Relaxed structures: I4/m Ti4O5(001) on Pm-3m BaMoO3(100)

2 cells of Ti4O5(001) on 5 of BaMoO3(100), with [1-10] along [012]; the film is strained by −3.3% and −3.3% in the plane and +2.6% along its normal. The learned potential PET-MAD placed the film on the substrate, for up to three pairs of terminations. DFT then relaxed up to 6 Å on each side of the interface, with the rest of the substrate held and the rest of the film rigid, and the same atoms of each slab alone.

The interface (15 Ba, 15 Mo, 105 O and 48 Ti atoms), relaxed in r2SCAN+rVV10:
183
Lattice="4.0299 8.0599 0 -8.0599 4.0299 0 0 0 36" pbc="T T F"
O -2.015 2.011 6.558
Ba -4.028 4.027 6.639
Ba 0.002 4.027 6.639
O -6.045 6.041 6.558
O -2.015 6.041 6.558
O 2.015 6.041 6.558
Ba -4.028 8.057 6.639
Ba 0.002 8.057 6.639
O -2.015 10.071 6.558
Ba -4.028 12.087 6.639
O -6.042 4.027 8.55
O -2.012 4.027 8.55
O -6.042 8.057 8.55
O -2.012 8.057 8.55
O 2.018 8.057 8.55
Mo -2.015 2.013 8.567
O 0.001 2.013 8.551
Mo -6.045 6.042 8.567
O -4.029 6.043 8.551
Mo -2.015 6.042 8.567
O 0.001 6.043 8.551
Mo 2.015 6.042 8.567
O -4.029 10.073 8.551
Mo -2.015 10.072 8.567
O 0.001 10.073 8.551
O -2.013 2.016 10.603
Ba -4.033 4.026 10.605
Ba -0.003 4.026 10.605
O -6.043 6.046 10.603
O -2.013 6.046 10.603
O 2.017 6.046 10.603
Ba -4.033 8.056 10.605
Ba -0.003 8.056 10.605
Ba 4.027 8.056 10.605
O -2.013 10.076 10.603
O -4.029 2.015 12.59
Mo -2.011 2.005 12.575
O 0.008 2.009 12.593
O -6.045 4.027 12.59
O -2.014 4.024 12.588
Mo -6.033 6.043 12.581
O -4.028 6.049 12.593
Mo -2.016 6.046 12.577
O -0.003 6.044 12.588
Mo 2.003 6.039 12.582
O -6.043 8.06 12.59
O -2.021 8.065 12.597
O 2.01 8.054 12.587
O -4.035 10.077 12.597
Mo -2.019 10.085 12.584
O -1.995 1.972 14.591
Ba -4.021 4.027 14.63
Ba -0.004 4.005 14.63
O -6.001 6.039 14.625
O -2.004 6.033 14.612
O 1.98 6.018 14.601
Ba -0.028 8.095 14.647
O -2.013 10.099 14.61
Ba -4.032 8.104 14.669
Ba 4.004 8.052 14.652
O -2.005 4.015 16.549
O 0.019 1.983 16.622
O -4.04 2.112 16.585
O 1.937 3.992 16.591
O -6.047 4.09 16.63
O -0.062 6.046 16.633
O -3.969 6.073 16.582
Mo -1.937 6.065 16.637
O 1.9 8.039 16.621
O -2.037 8.11 16.615
O -4.1 10.174 16.6
Mo -2.013 1.994 16.695
Mo -5.999 5.979 16.651
Mo 1.879 6.007 16.698
Mo -2.042 10.193 16.721
Ti -0.295 2.092 18.527
Ti -4.314 2.289 18.511
Ti -2.08 4.283 18.474
Ti 1.869 4.289 18.546
Ti -4.279 6.207 18.527
Ti 1.769 8.348 18.533
Ti -2.178 8.362 18.514
Ti -4.275 10.204 18.521
O -4.179 8.206 18.68
O -2.265 2.269 18.837
O -6.276 6.198 18.811
O -2.169 6.284 18.81
O -0.15 4.104 18.88
O -4.085 4.256 18.863
O 1.766 6.279 18.874
O 3.733 8.199 18.919
O -0.205 8.367 18.918
O -2.252 10.374 18.904
O 1.838 4.165 20.745
O -4.252 2.178 20.806
O -2.223 4.278 20.787
O -4.173 6.24 20.776
O -2.196 8.334 20.832
O -4.283 10.277 20.784
Ti -0.131 0.252 20.936
O -0.17 2.252 20.858
O -6.199 4.237 20.911
Ti -0.238 4.283 20.939
Ti -6.179 6.191 20.917
Ti -2.153 6.34 20.916
O -0.182 6.251 20.892
O 1.861 8.238 20.862
Ti -4.204 4.162 20.973
Ti 1.784 6.162 20.967
Ti -0.138 8.226 20.951
Ti -2.296 10.354 20.972
Ti 1.874 4.326 22.837
O -0.125 0.137 22.932
O -2.202 2.231 22.927
Ti -4.157 2.326 22.864
Ti -2.174 4.169 22.873
O -2.111 6.192 22.919
O -6.255 6.26 22.941
Ti -4.214 6.32 22.908
O -4.233 8.271 22.92
Ti -4.183 10.208 22.877
Ti -0.242 2.143 23.007
O -0.146 4.221 23.019
Ti -2.277 8.205 22.981
O -0.233 8.283 22.966
Ti 1.802 8.343 22.961
O -2.155 10.281 23.034
O -4.242 4.323 23.066
O 1.804 6.331 23.052
Ti -0.178 0.34 24.91
Ti -2.193 6.385 24.91
O -4.138 2.171 24.955
O 1.907 4.186 24.955
O -6.246 4.261 25.02
O -2.22 4.315 25.022
Ti -6.269 6.215 24.967
O -0.201 6.276 25.02
Ti -0.224 8.23 24.967
O -4.235 10.36 25.022
Ti -0.163 4.323 25.124
O -4.22 6.225 25.124
O 1.825 8.24 25.124
Ti -2.178 10.368 25.124
O -0.276 2.321 25.171
Ti -4.267 4.147 25.162
Ti 1.778 6.162 25.162
O -2.291 8.366 25.171
O -0.186 0.203 27.036
O -2.201 6.247 27.036
Ti -4.263 2.369 27.072
Ti 1.782 4.384 27.072
O -6.315 6.333 27.109
O -0.27 8.348 27.109
O -2.276 2.286 27.168
Ti -2.318 4.258 27.218
O -0.263 4.285 27.172
O -4.428 4.369 27.155
O 1.617 6.384 27.155
O -4.291 8.331 27.168
Ti -4.333 10.302 27.218
O -2.278 10.329 27.172
Ti -0.296 2.182 27.315
Ti -4.26 6.37 27.29
Ti -2.311 8.227 27.315
Ti 1.785 8.385 27.29
Ti -0.356 0.388 29.094
Ti -4.273 4.247 29.094
Ti -0.386 4.288 29.115
Ti -6.292 6.319 29.093
Ti 1.772 6.261 29.094
Ti -2.371 6.433 29.094
Ti -0.247 8.334 29.093
Ti -2.401 10.333 29.115
O -4.386 2.265 29.245
O 1.659 4.28 29.245
O -0.251 2.36 29.445
O -6.328 4.304 29.425
O -2.327 4.349 29.354
O -4.341 6.271 29.418
O -0.283 6.319 29.425
O 1.704 8.287 29.418
O -2.266 8.405 29.445
O -4.342 10.394 29.354

The strained slab of I4/m Ti4O5(001) alone (60 O and 48 Ti atoms), relaxed in r2SCAN+rVV10:
108
Lattice="4.0299 8.0599 0 -8.0599 4.0299 0 0 0 24" pbc="T T F"
O -2.332 2.261 6.479
O -4.347 8.306 6.479
O -4.31 4.321 6.637
O -2.374 6.219 6.59
O -6.428 6.342 6.595
O 1.735 6.336 6.637
O 3.671 8.234 6.59
O -0.383 8.357 6.595
O -0.269 4.215 6.668
O -2.284 10.26 6.668
Ti -0.324 2.141 6.86
Ti -4.341 2.347 6.878
Ti -2.253 4.275 6.885
Ti 1.704 4.362 6.878
Ti -4.448 6.293 6.866
Ti -2.339 8.186 6.86
Ti 1.597 8.308 6.866
Ti -4.268 10.32 6.885
Ti -0.26 0.288 8.671
Ti -4.414 4.23 8.748
Ti -6.303 6.22 8.684
Ti 1.631 6.245 8.748
Ti -2.275 6.333 8.671
Ti -0.258 8.235 8.684
Ti -0.337 4.344 8.753
O -0.323 6.295 8.85
Ti -2.352 10.389 8.753
O -4.29 2.204 8.867
O -0.312 2.314 8.879
O -2.372 4.249 8.885
O 1.755 4.219 8.867
O -6.368 4.28 8.85
O -4.287 6.302 8.891
O 1.758 8.317 8.891
O -2.327 8.359 8.879
O -4.387 10.294 8.885
O -0.287 0.189 10.821
O -2.302 6.234 10.821
O -2.304 2.273 10.934
Ti -4.278 2.351 10.928
O -0.261 4.259 10.932
O -4.336 4.355 10.949
Ti 1.767 4.366 10.928
O -6.389 6.325 10.859
O 1.709 6.37 10.949
O -4.319 8.318 10.934
O -0.344 8.34 10.859
O -2.276 10.304 10.932
Ti -2.269 4.23 10.964
Ti -4.375 6.374 11.03
Ti 1.67 8.389 11.03
Ti -4.284 10.275 10.964
Ti -0.337 2.169 11.072
Ti -2.352 8.214 11.072
Ti -0.291 0.375 12.891
O -4.252 2.206 12.935
O 1.793 4.221 12.935
Ti -6.383 6.25 12.948
Ti -2.306 6.42 12.891
Ti -0.338 8.265 12.948
O -6.359 4.296 13.001
O -2.334 4.35 13.002
O -0.314 6.311 13.001
O -4.349 10.395 13.002
Ti -4.381 4.182 13.142
Ti -0.277 4.358 13.104
Ti 1.664 6.197 13.142
O -4.334 6.26 13.104
O 1.711 8.275 13.104
Ti -2.292 10.403 13.104
O -0.39 2.356 13.151
O -2.404 8.4 13.151
O -0.299 0.238 15.016
O -2.314 6.282 15.016
O -2.39 2.321 15.149
Ti -4.376 2.404 15.052
O -4.541 4.404 15.135
Ti 1.669 4.419 15.052
O -6.429 6.368 15.089
O 1.503 6.419 15.135
O -4.405 8.366 15.149
O -0.384 8.383 15.089
Ti -2.432 4.293 15.199
O -0.377 4.32 15.152
Ti -4.447 10.337 15.199
O -2.392 10.364 15.152
Ti -0.409 2.217 15.295
Ti -4.373 6.405 15.271
Ti -2.424 8.262 15.295
Ti 1.672 8.42 15.271
Ti -0.47 0.423 17.074
Ti -4.387 4.282 17.074
Ti -0.5 4.324 17.095
Ti 1.658 6.296 17.074
Ti -6.406 6.354 17.073
Ti -2.485 6.468 17.074
Ti -0.361 8.369 17.073
Ti -2.515 10.368 17.095
O -4.499 2.3 17.225
O 1.546 4.315 17.225
O -2.441 4.384 17.334
O -4.456 10.429 17.334
O -0.365 2.395 17.425
O -6.441 4.339 17.405
O -4.455 6.307 17.398
O -0.396 6.354 17.405
O 1.59 8.322 17.398
O -2.38 8.44 17.425
